Relaxed structures from a DFT study of Mg on Al's site at the intrinsic stacking fault on (111) in AlP (F-43m)

They can include metastable forms, forms that only their symmetry keeps from distorting, and reference structures, such as a clean host or a free molecule. Many lattices were held, and may come from another functional. Learned potentials proposed many of the starting structures, and made any amorphous part.

A periodic cell with the fault and a point defect at one site (95 Al, 1 Mg and 96 P atoms, charge -1), relaxed in r2SCAN:
192
Lattice="11.6084 -6.7021 0 0 13.4042 0 0 0 25.2968" pbc="T T T"
P 5.803 -3.35 2.353
P 9.675 -3.351 2.358
P 0.001 0.001 2.356
P 3.869 0.001 2.356
P 7.738 0.002 2.353
P 1.935 3.352 2.356
P 5.803 3.351 2.358
P 9.675 3.352 2.353
P 0 6.701 2.354
P 3.871 6.701 2.354
P 7.741 6.704 2.353
P 1.935 10.055 2.358
Al 7.738 -4.466 3.146
Al 5.804 -1.116 3.148
Al 9.672 -1.116 3.147
Al 7.741 2.236 3.146
Al 1.935 5.586 3.149
Al 5.807 5.586 3.146
Al 9.674 5.585 3.148
Al 0.001 8.935 3.146
Al 3.87 8.935 3.147
Al 1.935 -1.115 3.153
Al 0.002 2.234 3.152
Al 3.869 2.234 3.152
P 7.736 -4.464 5.511
P 1.935 -1.113 5.517
P 5.803 -1.115 5.514
P 9.67 -1.115 5.511
P 0.003 2.234 5.517
P 3.867 2.234 5.517
P 7.742 2.238 5.51
P 1.935 5.584 5.514
P 5.809 5.587 5.511
P 9.675 5.587 5.514
P 0.001 8.933 5.511
P 3.869 8.932 5.511
Al 9.671 -5.58 6.305
Al 7.737 -2.232 6.311
Al 11.604 -2.232 6.306
Al 1.935 1.118 6.333
Al 5.808 1.122 6.306
Al 9.674 1.118 6.309
Al 3.875 4.47 6.306
Al 7.742 4.47 6.311
Al 1.935 7.817 6.311
Al 5.805 7.82 6.309
Al 0.002 11.166 6.305
Al 3.868 11.166 6.306
P 9.667 -5.58 8.663
P 7.739 -2.233 8.677
P 11.602 -2.23 8.664
P 1.935 1.118 8.693
P 5.81 1.121 8.664
P 9.674 1.118 8.672
P 3.876 4.472 8.664
P 7.74 4.469 8.677
P 1.935 7.818 8.677
P 5.805 7.819 8.672
P 0 11.163 8.664
P 3.869 11.163 8.664
Al 5.803 -3.352 9.476
Al 9.675 -3.351 9.478
Al 3.887 -0.01 9.479
Al 7.739 0.003 9.476
Al 11.607 0 9.476
Al 1.935 3.372 9.48
Al 5.803 3.351 9.477
Al 9.676 3.351 9.476
Al 3.872 6.702 9.476
Al 7.74 6.705 9.476
Al 11.591 6.693 9.479
Al 1.935 10.055 9.478
P 3.965 -0.056 11.81
P 7.763 -0.005 11.85
P 11.601 0.023 11.849
P 9.657 3.332 11.849
P 1.935 3.461 11.811
P 11.513 6.647 11.81
P 3.878 6.726 11.85
P 7.715 6.697 11.85
P 5.821 10.035 11.849
P 9.681 -3.356 11.852
P 5.796 3.346 11.852
P 1.934 10.062 11.852
Al 3.893 -2.233 12.627
Al 7.747 -2.239 12.634
Mg 1.936 1.116 12.636
Al 5.814 1.095 12.627
Al 9.674 1.117 12.644
Al 0.013 4.487 12.627
Al 3.856 4.488 12.626
Al 7.731 4.463 12.633
Al 11.584 4.47 12.627
Al 1.935 7.828 12.633
Al 5.805 7.819 12.644
Al 9.664 7.797 12.627
P 3.872 -2.23 15.016
P 7.74 -2.236 15.017
P 5.8 1.111 15.016
P 9.673 1.116 15.025
P 0.006 4.467 15.016
P 3.862 4.466 15.015
P 7.737 4.466 15.016
P 11.605 4.472 15.017
P 1.934 7.82 15.017
P 5.803 7.818 15.025
P 9.677 7.812 15.016
P 1.935 1.116 15.128
Al 9.679 -3.355 15.791
Al 5.801 -3.348 15.799
Al 0.012 0.006 15.825
Al 3.858 0.005 15.826
Al 7.733 0 15.799
Al 1.934 3.337 15.826
Al 5.798 3.347 15.791
Al 9.676 3.354 15.8
Al 0.001 6.696 15.799
Al 3.867 6.696 15.799
Al 7.743 6.702 15.799
Al 1.934 10.058 15.791
P 5.807 -3.351 18.176
P 9.676 -3.354 18.17
P 3.884 -0.009 18.202
P 7.74 -0.004 18.177
P 5.801 3.349 18.171
P 9.67 3.35 18.177
P 1.934 3.367 18.202
P 0.002 6.703 18.177
P 3.867 6.704 18.177
P 7.737 6.699 18.177
P 11.592 6.692 18.201
P 1.934 10.055 18.171
Al 7.741 -4.47 18.957
Al 1.934 -1.116 18.963
Al 5.812 -1.122 18.977
Al 9.676 -1.12 18.957
Al 0.002 2.232 18.963
Al 3.868 2.232 18.964
Al 7.736 2.231 18.957
Al 1.935 5.593 18.977
Al 5.801 5.582 18.957
Al 9.665 5.579 18.976
Al 0 8.938 18.957
Al 3.869 8.939 18.957
P 7.741 -4.469 21.333
P 5.809 -1.121 21.348
P 9.675 -1.119 21.333
P -0.001 2.234 21.338
P 3.87 2.234 21.339
P 7.738 2.232 21.333
P 1.935 5.591 21.348
P 5.803 5.584 21.333
P 9.668 5.581 21.347
P 0 8.937 21.333
P 3.869 8.937 21.333
P 1.934 12.286 21.338
Al 9.674 -5.586 22.124
Al 3.87 -2.235 22.124
Al 7.744 -2.237 22.126
Al 1.935 1.117 22.123
Al 5.805 1.116 22.124
Al 9.674 1.116 22.118
Al 0 4.468 22.124
Al 3.87 4.468 22.124
Al 7.734 4.464 22.126
Al 1.935 7.824 22.126
Al 5.805 7.819 22.118
Al -0.001 11.169 22.124
P 9.674 -5.584 24.495
P 3.869 -2.234 24.495
P 7.742 -2.235 24.497
P 1.935 1.117 24.494
P 5.804 1.117 24.495
P 9.674 1.117 24.49
P 0 4.468 24.495
P 3.87 4.468 24.495
P 7.737 4.467 24.496
P 1.935 7.822 24.497
P 5.805 7.819 24.49
P 0.001 11.17 24.495
Al 5.805 -3.351 25.282
Al 9.675 -3.352 25.287
Al 0 0 25.285
Al 3.869 0 25.285
Al 7.739 0 25.282
Al 1.935 3.351 25.285
Al 5.803 3.35 25.287
Al 9.674 3.351 25.282
Al 0 6.703 25.283
Al 3.87 6.703 25.283
Al 7.739 6.702 25.282
Al 1.935 10.055 25.287

A periodic cell with the fault and a point defect at one site (95 Al, 1 Mg and 96 P atoms, charge -1), relaxed in r2SCAN:
192
Lattice="11.6084 -6.7021 0 0 13.4042 0 0 0 25.2968" pbc="T T T"
P 5.795 -3.347 2.349
P 5.812 3.355 2.349
P 0 6.692 2.348
P 9.673 -3.354 2.354
P -0.001 0 2.359
P 3.867 0 2.354
P 7.739 -0.001 2.359
P 1.934 3.349 2.355
P 9.674 3.352 2.355
P 3.869 6.702 2.359
P 7.74 6.702 2.355
P 1.932 10.054 2.354
Al 7.729 -4.463 3.138
Al 3.878 2.239 3.138
Al -0.001 8.925 3.138
Al 1.933 -1.117 3.159
Al 5.801 -1.115 3.152
Al 9.673 -1.122 3.151
Al 0 2.233 3.159
Al 7.742 2.235 3.152
Al 1.935 5.581 3.151
Al 5.807 5.587 3.152
Al 9.674 5.585 3.159
Al 3.865 8.937 3.151
P 7.724 -4.46 5.493
P 1.929 -1.114 5.52
P 5.799 -1.114 5.517
P 9.673 -1.124 5.517
P 0 2.228 5.521
P 3.884 2.242 5.492
P 7.745 2.236 5.517
P 1.935 5.579 5.517
P 5.809 5.588 5.517
P 9.678 5.588 5.52
P 0 8.92 5.493
P 3.863 8.939 5.517
Al 9.651 -5.572 6.314
Al 3.86 -2.229 6.315
Al 7.733 -2.235 6.307
Al 1.957 1.13 6.314
Al 5.807 1.122 6.307
Al 9.678 1.111 6.308
Al 0 4.458 6.315
Al 3.876 4.467 6.307
Al 7.747 4.472 6.315
Al 1.931 7.814 6.307
Al 5.8 7.825 6.308
Al 0 11.144 6.314
P 9.585 -5.534 8.64
P 2.024 1.169 8.639
P 0 11.068 8.64
P 3.86 -2.228 8.682
P 7.722 -2.219 8.675
P 5.827 1.125 8.675
P 9.67 1.094 8.675
P 0.001 4.457 8.682
P 3.888 4.484 8.675
P 7.75 4.474 8.682
P 1.94 7.797 8.675
P 5.782 7.827 8.675
Al 9.649 -3.355 9.455
Al 5.795 -3.345 9.464
Mg 0.002 0.001 9.477
Al 3.879 0.024 9.456
Al 7.74 0 9.466
Al 1.961 3.348 9.456
Al 9.69 3.331 9.456
Al 5.815 3.357 9.464
Al 0.001 6.691 9.464
Al 3.87 6.702 9.466
Al 7.73 6.726 9.456
Al 1.919 10.034 9.456
P 9.673 -3.357 11.845
P 5.804 -3.35 11.847
P 3.867 0.005 11.845
P 7.74 0 11.847
P 1.939 3.345 11.845
P 5.808 3.352 11.847
P 9.681 3.352 11.846
P 0.002 6.7 11.847
P 3.871 6.702 11.847
P 7.744 6.707 11.846
P 1.93 10.055 11.845
P 0.001 0.001 11.966
Al 3.865 -2.23 12.63
Al 7.745 -2.237 12.633
Al 5.801 1.114 12.633
Al 9.675 1.122 12.633
Al 0.001 4.461 12.629
Al 3.867 4.466 12.632
Al 7.746 4.471 12.63
Al 1.936 7.825 12.633
Al 5.81 7.817 12.633
Al 9.684 -5.59 12.665
Al 1.926 1.112 12.665
Al 0.001 11.182 12.665
P 9.661 -5.577 15.047
P 3.867 -2.232 15.017
P 7.738 -2.233 15.017
P 1.95 1.125 15.046
P 5.807 1.118 15.017
P 9.675 1.115 15.017
P 0.002 4.464 15.017
P 3.873 4.469 15.017
P 7.744 4.47 15.017
P 1.936 7.817 15.017
P 5.803 7.82 15.017
P 0.001 11.154 15.046
Al 5.802 -3.349 15.799
Al 9.672 -3.346 15.812
Al 0.001 0 15.793
Al 3.877 0.001 15.812
Al 7.74 0 15.8
Al 9.673 3.346 15.812
Al 1.94 3.356 15.812
Al 5.808 3.353 15.799
Al 0.001 6.699 15.799
Al 3.87 6.702 15.8
Al 7.734 6.703 15.812
Al 1.938 10.048 15.811
P 5.806 -3.352 18.175
P 9.675 -3.346 18.184
P 0.001 0 18.172
P 3.874 -0.003 18.184
P 7.74 0 18.175
P 9.67 3.349 18.184
P 1.935 3.355 18.184
P 5.804 3.35 18.175
P 0 6.703 18.175
P 3.87 6.702 18.175
P 7.736 6.699 18.185
P 1.94 10.051 18.184
Al 7.74 -4.468 18.965
Al 1.934 -1.116 18.964
Al 5.808 -1.119 18.966
Al 9.675 -1.114 18.966
Al 0.001 2.232 18.964
Al 3.87 2.234 18.964
Al 7.736 2.233 18.967
Al 1.935 5.588 18.966
Al 5.802 5.583 18.967
Al 9.677 5.586 18.964
Al 0.001 8.937 18.964
Al 3.873 8.934 18.966
P 7.739 -4.469 21.337
P 1.935 -1.117 21.335
P 5.806 -1.118 21.337
P 9.674 -1.115 21.337
P 0 2.233 21.335
P 3.869 2.234 21.336
P 7.737 2.233 21.337
P 1.935 5.587 21.337
P 5.802 5.584 21.338
P 9.674 5.585 21.335
P 0 8.936 21.336
P 3.871 8.935 21.337
Al 9.675 -5.586 22.126
Al 3.869 -2.234 22.123
Al 7.74 -2.235 22.127
Al 1.934 1.116 22.126
Al 5.803 1.116 22.127
Al 9.673 1.118 22.127
Al 0 4.467 22.123
Al 3.868 4.467 22.127
Al 7.74 4.468 22.123
Al 1.935 7.82 22.127
Al 5.805 7.818 22.127
Al 0 11.171 22.126
P 9.674 -5.586 24.494
P 3.867 -2.233 24.49
P 7.739 -2.235 24.495
P 1.934 1.116 24.494
P 5.804 1.116 24.495
P 9.673 1.117 24.495
P 0 4.465 24.49
P 3.869 4.468 24.495
P 7.74 4.469 24.49
P 1.935 7.819 24.495
P 5.804 7.818 24.495
P -0.001 11.17 24.494
Al 9.674 -3.352 25.287
Al 5.8 -3.35 25.282
Al 0 0 25.29
Al 3.868 -0.001 25.287
Al 7.739 -0.001 25.289
Al 1.933 3.35 25.287
Al 5.807 3.352 25.282
Al 9.673 3.352 25.287
Al 0 6.698 25.282
Al 3.869 6.702 25.289
Al 7.739 6.701 25.287
Al 1.934 10.054 25.286

A periodic cell with the fault and a point defect at one site (95 Al, 1 Mg and 96 P atoms, charge -1), relaxed in r2SCAN:
192
Lattice="11.6084 -6.7021 0 0 13.4042 0 0 0 25.2968" pbc="T T T"
P 9.673 -3.353 2.359
P 3.869 -0.002 2.359
P 7.739 -0.002 2.353
P 1.934 3.349 2.359
P 5.801 3.348 2.36
P 9.673 3.35 2.359
P 0 6.704 2.36
P 3.869 6.701 2.353
P 7.739 6.701 2.359
P 5.807 10.05 2.36
P 1.934 10.052 2.359
P 0 13.403 2.358
Al 5.805 -1.118 3.145
Al 9.673 -1.118 3.146
Al 0 2.232 3.148
Al 7.738 2.232 3.145
Al 1.935 5.584 3.146
Al 5.803 5.584 3.146
Al 9.674 5.584 3.148
Al 3.87 8.934 3.145
Al 1.934 12.286 3.148
Al 3.867 2.231 3.151
Al 0 8.937 3.151
Al 7.74 8.934 3.151
P 7.743 -4.47 5.519
P 1.936 -1.118 5.517
P 5.807 -1.117 5.513
P 9.675 -1.118 5.513
P 0.002 2.232 5.517
P 3.87 2.232 5.519
P 7.742 2.232 5.513
P 1.938 5.584 5.513
P 5.806 5.585 5.513
P 9.676 5.584 5.517
P 0.002 8.937 5.519
P 3.871 8.934 5.513
Al 9.677 -5.587 6.313
Al 3.873 -2.236 6.304
Al 7.74 -2.235 6.307
Al 1.935 1.115 6.313
Al 5.807 1.117 6.307
Al 9.676 1.115 6.307
Al 0.002 4.468 6.305
Al 3.873 4.467 6.307
Al 7.74 4.466 6.305
Al 1.937 7.817 6.307
Al 5.805 7.819 6.307
Al 0.002 11.171 6.313
P 9.679 -5.586 8.678
P 3.875 -2.235 8.667
P 7.741 -2.233 8.671
P 1.937 1.116 8.678
P 5.81 1.118 8.671
P 9.677 1.115 8.671
P 0.004 4.47 8.668
P 3.875 4.469 8.671
P 7.74 4.467 8.668
P 1.938 7.817 8.671
P 5.806 7.82 8.671
P 0.004 11.172 8.678
Al 5.808 -3.351 9.476
Al 9.677 -3.347 9.47
Al 0.003 0 9.498
Al 3.876 -0.002 9.47
Al 7.742 0 9.474
Al 9.674 3.349 9.47
Al 1.938 3.355 9.47
Al 5.808 3.351 9.476
Al 0.004 6.702 9.476
Al 3.873 6.702 9.474
Al 7.739 6.7 9.47
Al 1.942 10.051 9.47
P 5.809 -3.351 11.848
P 9.677 -3.342 11.834
P 3.88 -0.003 11.835
P 7.742 0.001 11.845
P 9.67 3.348 11.835
P 1.938 3.36 11.835
P 5.806 3.351 11.848
P 0.003 6.704 11.848
P 3.873 6.703 11.845
P 7.735 6.699 11.835
P 1.945 10.05 11.834
P 0.003 0.001 11.865
Al 9.659 -5.574 12.649
Al 3.872 -2.233 12.646
Al 7.744 -2.232 12.647
Al 1.956 1.128 12.648
Al 5.807 1.116 12.647
Al 9.675 1.119 12.647
Al 0.003 4.468 12.647
Al 3.871 4.47 12.647
Al 7.743 4.469 12.647
Al 1.94 7.821 12.647
Al 5.808 7.818 12.647
Al 0.003 11.15 12.649
P 9.581 -5.53 14.98
P 3.863 -2.229 15.02
P 7.725 -2.215 15.021
P 5.829 1.123 15.021
P 9.667 1.096 15.021
P 2.031 1.173 14.979
P 0.001 4.46 15.02
P 3.886 4.487 15.021
P 7.748 4.474 15.02
P 1.943 7.798 15.021
P 5.782 7.825 15.021
P 0.001 11.063 14.98
Al 9.653 -3.352 15.791
Al 5.798 -3.345 15.798
Mg 0.002 0.002 15.798
Al 3.88 0.021 15.791
Al 7.74 0.001 15.809
Al 9.688 3.334 15.791
Al 1.958 3.35 15.791
Al 5.814 3.357 15.798
Al 0.001 6.694 15.798
Al 3.871 6.703 15.809
Al 7.731 6.723 15.791
Al 1.923 10.036 15.791
P 5.803 -3.35 18.174
P 9.678 -3.352 18.173
P 3.864 -0.004 18.174
P 7.738 0.001 18.183
P 1.928 3.35 18.173
P 5.803 3.352 18.174
P 9.671 3.357 18.173
P -0.001 6.703 18.174
P 3.868 6.703 18.183
P 7.742 6.699 18.173
P 1.935 10.06 18.173
P 11.607 -6.701 18.285
Al 7.742 -4.47 18.952
Al 1.921 -1.109 18.985
Al 5.798 -1.115 18.958
Al 9.674 -1.122 18.958
Al -0.001 2.221 18.985
Al 3.863 2.232 18.952
Al 7.742 2.239 18.958
Al 1.932 5.58 18.958
Al 5.809 5.588 18.958
Al 9.684 5.592 18.985
Al -0.001 8.942 18.952
Al 3.864 8.941 18.958
P 5.803 -1.12 21.336
P 9.673 -1.115 21.336
P 3.864 2.232 21.331
P 7.733 2.234 21.336
P 11.606 2.236 21.331
P 1.93 5.587 21.336
P 5.8 5.582 21.336
P 3.87 8.936 21.336
P 7.739 8.935 21.331
P 11.606 -4.451 21.361
P 9.656 5.576 21.361
P 1.947 12.278 21.36
Al 7.739 -2.236 22.117
Al 11.606 -2.225 22.136
Al 1.93 1.115 22.123
Al 5.799 1.115 22.117
Al 9.671 1.12 22.117
Al 3.864 4.466 22.117
Al 7.728 4.463 22.136
Al 11.606 4.47 22.123
Al 1.932 7.822 22.118
Al 5.804 7.817 22.117
Al 9.673 7.818 22.123
Al 3.875 11.165 22.136
P 7.738 -2.236 24.493
P 11.606 -2.228 24.507
P 1.933 1.116 24.499
P 5.8 1.115 24.493
P 9.671 1.118 24.493
P 3.865 4.466 24.493
P 7.731 4.463 24.507
P 11.606 4.466 24.499
P 1.933 7.82 24.493
P 5.803 7.817 24.493
P 9.67 7.818 24.499
P 3.873 11.165 24.507
Al 9.672 -3.352 25.285
Al 3.867 -0.002 25.284
Al 7.737 -0.001 25.279
Al 11.606 0.005 25.287
Al 5.797 3.347 25.286
Al 9.671 3.35 25.285
Al 1.932 3.35 25.285
Al 3.867 6.701 25.279
Al 7.736 6.7 25.285
Al 11.606 6.701 25.283
Al 5.807 10.049 25.286
Al 1.933 10.052 25.285

A periodic cell with the fault and a point defect at one site (95 Al, 1 Mg and 96 P atoms, charge -1), relaxed in r2SCAN:
192
Lattice="11.6084 -6.7021 0 0 13.4042 0 0 0 25.2968" pbc="T T T"
Al 0 0.001 -0.002
Al 3.868 0.001 -0.001
Al 1.935 3.351 -0.002
P 9.658 -3.341 2.333
P 5.82 3.361 2.332
P 1.934 10.036 2.332
P 5.798 -3.347 2.358
P 0.006 0.005 2.359
P 3.862 0.004 2.36
P 7.732 0.005 2.358
P 1.934 3.345 2.359
P 9.68 3.355 2.358
P -0.001 6.696 2.358
P 3.87 6.696 2.358
P 7.745 6.707 2.358
Al 7.742 2.242 3.15
Al 5.812 5.586 3.15
Al 3.865 8.931 3.15
Al 7.736 -4.461 3.15
Al 11.585 -4.453 3.155
Al 5.794 -1.111 3.157
Al 9.666 -1.116 3.15
Al 3.892 2.249 3.154
Al 1.935 5.575 3.156
Al 9.683 5.591 3.157
Al 0.004 8.931 3.15
Al 1.934 12.261 3.154
P 11.522 -4.418 5.481
P 5.796 -1.111 5.524
P 9.657 -1.102 5.519
P 7.761 2.242 5.518
P 11.604 2.213 5.518
P 3.958 2.285 5.48
P 1.935 5.576 5.524
P 5.821 5.601 5.518
P 9.682 5.591 5.525
P 3.874 8.915 5.518
P 7.718 8.944 5.519
P 1.935 12.187 5.481
Al 9.666 -5.563 6.292
Al 7.729 -2.228 6.302
Al 11.586 -2.238 6.291
Mg 1.936 1.118 6.309
Al 5.813 1.14 6.292
Al 9.674 1.118 6.303
Al 3.893 4.465 6.292
Al 7.748 4.474 6.301
Al 1.935 7.809 6.301
Al 5.804 7.82 6.304
Al 0.015 11.153 6.292
Al 3.855 11.153 6.293
P 9.678 -5.587 8.675
P 3.87 -2.229 8.676
P 7.739 -2.234 8.678
P 5.8 1.114 8.675
P 9.674 1.117 8.678
P 0.005 4.466 8.674
P 3.866 4.466 8.675
P 7.74 4.469 8.678
P 1.936 7.819 8.677
P 5.805 7.819 8.679
P 0 11.175 8.675
P 1.935 1.117 8.792
Al 9.679 -3.353 9.462
Al 5.799 -3.348 9.464
Al 0.011 0.006 9.492
Al 3.859 0.006 9.493
Al 7.734 0.004 9.464
Al 1.935 3.339 9.492
Al 5.801 3.349 9.463
Al 9.68 3.354 9.464
Al 0 6.696 9.463
Al 3.87 6.696 9.464
Al 7.744 6.706 9.464
Al 1.935 10.059 9.463
P 5.805 -3.352 11.849
P 9.675 -3.352 11.849
P 7.74 0 11.848
P 9.674 3.35 11.848
P 5.804 3.35 11.849
P 0 6.703 11.848
P 3.87 6.703 11.848
P 7.738 6.702 11.848
P 1.935 10.054 11.849
P 3.884 -0.008 11.875
P 1.935 3.367 11.874
P 11.595 6.694 11.874
Al 7.741 -2.235 12.636
Al 11.606 -2.23 12.647
Al 1.935 1.117 12.626
Al 5.81 1.117 12.648
Al 9.674 1.117 12.635
Al 3.873 4.472 12.647
Al 7.738 4.467 12.636
Al 11.607 4.463 12.647
Al 1.935 7.82 12.635
Al 5.805 7.819 12.635
Al 9.669 7.82 12.647
Al 3.872 11.165 12.648
P 9.671 -5.582 15.026
P 7.738 -2.233 15.018
P 11.605 -2.233 15.026
P 1.935 1.117 15.013
P 5.808 1.12 15.027
P 9.674 1.117 15.016
P 3.874 4.47 15.026
P 7.741 4.469 15.018
P 1.935 7.818 15.018
P 5.805 7.819 15.017
P 0.001 11.166 15.026
P 3.869 11.166 15.027
Al 5.805 -3.353 15.806
Al 9.671 -3.349 15.81
Al 0.002 0.001 15.8
Al 3.868 0.001 15.8
Al 7.741 0 15.806
Al 1.935 3.349 15.8
Al 9.673 3.349 15.805
Al 5.808 3.353 15.81
Al -0.001 6.704 15.805
Al 3.871 6.704 15.806
Al 7.738 6.702 15.805
Al 1.935 10.049 15.81
P 5.805 -3.352 18.176
P 9.673 -3.35 18.18
P 0.001 0.001 18.172
P 3.869 0.001 18.172
P 7.74 0 18.176
P 1.935 3.35 18.172
P 5.805 3.352 18.18
P 9.673 3.35 18.176
P 0 6.703 18.176
P 3.87 6.703 18.176
P 7.738 6.702 18.176
P 1.935 10.052 18.18
Al 7.739 -4.469 18.968
Al 1.935 -1.116 18.964
Al 5.803 -1.116 18.961
Al 9.674 -1.116 18.968
Al 0.001 2.234 18.964
Al 3.869 2.234 18.964
Al 7.739 2.234 18.968
Al 1.935 5.584 18.961
Al 5.804 5.586 18.967
Al 9.675 5.586 18.961
Al -0.001 8.936 18.967
Al 3.871 8.936 18.968
P 7.738 -4.468 21.335
P 1.935 -1.116 21.332
P 5.801 -1.115 21.328
P 9.673 -1.116 21.336
P 0.001 2.234 21.332
P 3.869 2.234 21.332
P 7.74 2.234 21.335
P 1.935 5.582 21.328
P 5.804 5.587 21.335
P 9.676 5.587 21.328
P -0.001 8.936 21.335
P 3.87 8.936 21.335
Al 9.674 -5.585 22.125
Al 3.869 -2.233 22.126
Al 7.734 -2.231 22.122
Al 1.935 1.117 22.129
Al 5.803 1.117 22.126
Al 9.674 1.117 22.13
Al 0 4.468 22.125
Al 3.869 4.468 22.125
Al 7.743 4.471 22.122
Al 1.934 7.815 22.122
Al 5.804 7.82 22.131
Al 0 11.172 22.125
P 9.675 -5.583 24.49
P 3.867 -2.232 24.49
P 7.729 -2.228 24.485
P 1.935 1.118 24.494
P 5.802 1.119 24.49
P 9.673 1.118 24.497
P -0.001 4.467 24.49
P 3.869 4.467 24.49
P 7.748 4.474 24.485
P 1.934 7.809 24.485
P 5.804 7.82 24.497
P 0.001 11.172 24.49
Al 5.8 -3.348 25.29
Al 9.664 -3.345 25.275
Al 7.735 0.003 25.29
Al 5.814 3.358 25.274
Al 9.678 3.354 25.29
Al -0.001 6.698 25.289
Al 3.87 6.699 25.289
Al 7.742 6.706 25.29
Al 1.934 10.043 25.274

A periodic cell with the fault and a point defect at one site (95 Al, 1 Mg and 96 P atoms, charge -1), relaxed in r2SCAN:
192
Lattice="11.6084 -6.7021 0 0 13.4042 0 0 0 25.2968" pbc="T T T"
Al 0.011 0.006 0.01
Al 3.858 0.007 0.01
Al 1.935 3.339 0.01
P 5.807 -3.35 2.357
P 9.676 -3.352 2.354
P 3.885 -0.009 2.385
P 7.741 -0.002 2.357
P 1.935 3.369 2.385
P 5.802 3.35 2.354
P 9.671 3.352 2.357
P 0.002 6.705 2.358
P 3.868 6.705 2.358
P 7.737 6.7 2.358
P 11.593 6.694 2.385
P 1.935 10.056 2.354
Al 7.741 -4.469 3.139
Al 1.935 -1.115 3.146
Al 9.676 -1.118 3.139
Al 0.002 2.233 3.146
Al 3.868 2.233 3.146
Al 7.737 2.233 3.139
Al 5.802 5.584 3.139
Al 0 8.939 3.139
Al 3.87 8.94 3.139
Al 5.813 -1.122 3.157
Al 1.935 5.596 3.157
Al 9.665 5.581 3.157
P 7.741 -4.469 5.514
P 1.935 -1.118 5.521
P 5.811 -1.12 5.529
P 9.675 -1.117 5.515
P -0.001 2.235 5.521
P 3.871 2.235 5.521
P 7.738 2.233 5.514
P 1.935 5.592 5.529
P 5.803 5.585 5.515
P 9.668 5.582 5.528
P 0 8.938 5.515
P 3.87 8.938 5.515
Al 9.674 -5.585 6.305
Al 3.871 -2.234 6.306
Al 7.744 -2.237 6.307
Al 1.935 1.117 6.305
Al 5.805 1.117 6.305
Al 9.674 1.117 6.3
Al 0 4.469 6.305
Al 3.87 4.469 6.305
Al 7.734 4.466 6.307
Al 1.935 7.825 6.307
Al 5.805 7.82 6.3
Al 0 11.171 6.306
P 9.674 -5.585 8.676
P 3.87 -2.234 8.676
P 7.742 -2.235 8.677
P 1.935 1.117 8.676
P 5.805 1.117 8.676
P 9.674 1.117 8.671
P 0 4.468 8.676
P 3.87 4.468 8.676
P 7.738 4.467 8.677
P 1.935 7.822 8.677
P 5.805 7.819 8.671
P 0.001 11.17 8.676
Al 5.805 -3.352 9.469
Al 9.675 -3.352 9.474
Al 0.001 0 9.472
Al 3.87 0 9.471
Al 7.74 0.001 9.469
Al 1.935 3.351 9.471
Al 5.804 3.351 9.473
Al 9.674 3.35 9.469
Al 0 6.703 9.469
Al 3.871 6.703 9.469
Al 7.739 6.703 9.469
Al 1.935 10.054 9.474
P 9.674 -3.351 11.848
P 0.001 0 11.846
P 3.869 0 11.846
P 7.74 0.002 11.843
P 1.935 3.35 11.846
P 9.676 3.349 11.843
P 5.805 3.351 11.847
P -0.001 6.701 11.843
P 3.872 6.701 11.843
P 7.739 6.704 11.843
P 1.935 10.052 11.848
P 5.803 10.052 11.843
Al 9.674 -5.586 12.644
Al 3.871 -2.234 12.644
Al 7.736 -2.232 12.638
Al 1.935 1.117 12.648
Al 5.805 1.116 12.643
Al 9.674 1.117 12.645
Al 0.001 4.468 12.644
Al 3.87 4.468 12.643
Al 7.743 4.47 12.638
Al 1.936 7.815 12.638
Al 5.805 7.819 12.645
Al 0 11.17 12.644
P 9.676 -5.585 15.015
P 3.869 -2.234 15.015
P 7.731 -2.229 15.008
P 1.936 1.117 15.019
P 5.803 1.117 15.014
P 9.674 1.117 15.018
P 0.001 4.466 15.015
P 3.87 4.466 15.014
P 7.749 4.473 15.008
P 1.936 7.808 15.008
P 5.805 7.818 15.018
P 0.002 11.171 15.015
Al 5.801 -3.35 15.812
Al 9.665 -3.346 15.797
Al 0.001 0 15.819
Al 3.87 0 15.819
Al 7.737 0.002 15.811
Al 1.936 3.35 15.819
Al 5.815 3.356 15.796
Al 9.678 3.352 15.812
Al 0 6.698 15.812
Al 3.871 6.698 15.812
Al 7.743 6.704 15.812
Al 1.936 10.041 15.797
P 5.799 -3.348 18.176
P 9.659 -3.343 18.151
P 0.007 0.003 18.179
P 3.864 0.003 18.179
P 7.734 0.004 18.176
P 1.936 3.343 18.179
P 5.82 3.359 18.151
P 9.68 3.354 18.176
P 0 6.695 18.176
P 3.871 6.695 18.176
P 7.745 6.706 18.176
P 1.936 10.035 18.151
Al 7.736 -4.462 18.968
Al 11.586 -4.455 18.974
Al 5.796 -1.112 18.975
Al 9.667 -1.118 18.968
Al 3.893 2.246 18.973
Al 7.743 2.24 18.968
Al 1.935 5.574 18.975
Al 5.812 5.584 18.968
Al 9.683 5.59 18.975
Al 0.005 8.93 18.969
Al 3.866 8.93 18.968
Al 1.935 12.26 18.974
P 11.522 -4.418 21.3
P 5.797 -1.112 21.342
P 9.658 -1.102 21.336
P 7.761 2.241 21.336
P 11.604 2.212 21.336
P 3.957 2.285 21.3
P 1.935 5.576 21.342
P 5.821 5.601 21.336
P 9.682 5.59 21.342
P 3.875 8.914 21.336
P 7.718 8.943 21.336
P 1.935 12.187 21.3
Al 9.666 -5.563 22.11
Al 7.731 -2.229 22.118
Al 11.586 -2.238 22.109
Mg 1.936 1.118 22.13
Al 5.813 1.138 22.109
Al 9.674 1.117 22.123
Al 3.892 4.465 22.11
Al 7.748 4.473 22.118
Al 1.935 7.808 22.118
Al 5.804 7.819 22.123
Al 0.014 11.152 22.11
Al 3.856 11.153 22.109
P 9.678 -5.589 24.493
P 3.87 -2.228 24.492
P 7.74 -2.234 24.494
P 5.799 1.114 24.493
P 9.673 1.117 24.498
P 0.005 4.466 24.493
P 3.864 4.467 24.493
P 7.739 4.469 24.494
P 1.935 7.82 24.495
P 5.804 7.819 24.498
P -0.001 11.176 24.493
P 1.935 1.118 24.614
Al 9.679 -3.354 25.272
Al 5.8 -3.347 25.276
Al 7.733 0.003 25.276
Al 5.799 3.349 25.272
Al 9.678 3.355 25.276
Al 0.001 6.697 25.276
Al 3.869 6.697 25.276
Al 7.744 6.705 25.276
Al 1.935 10.06 25.272
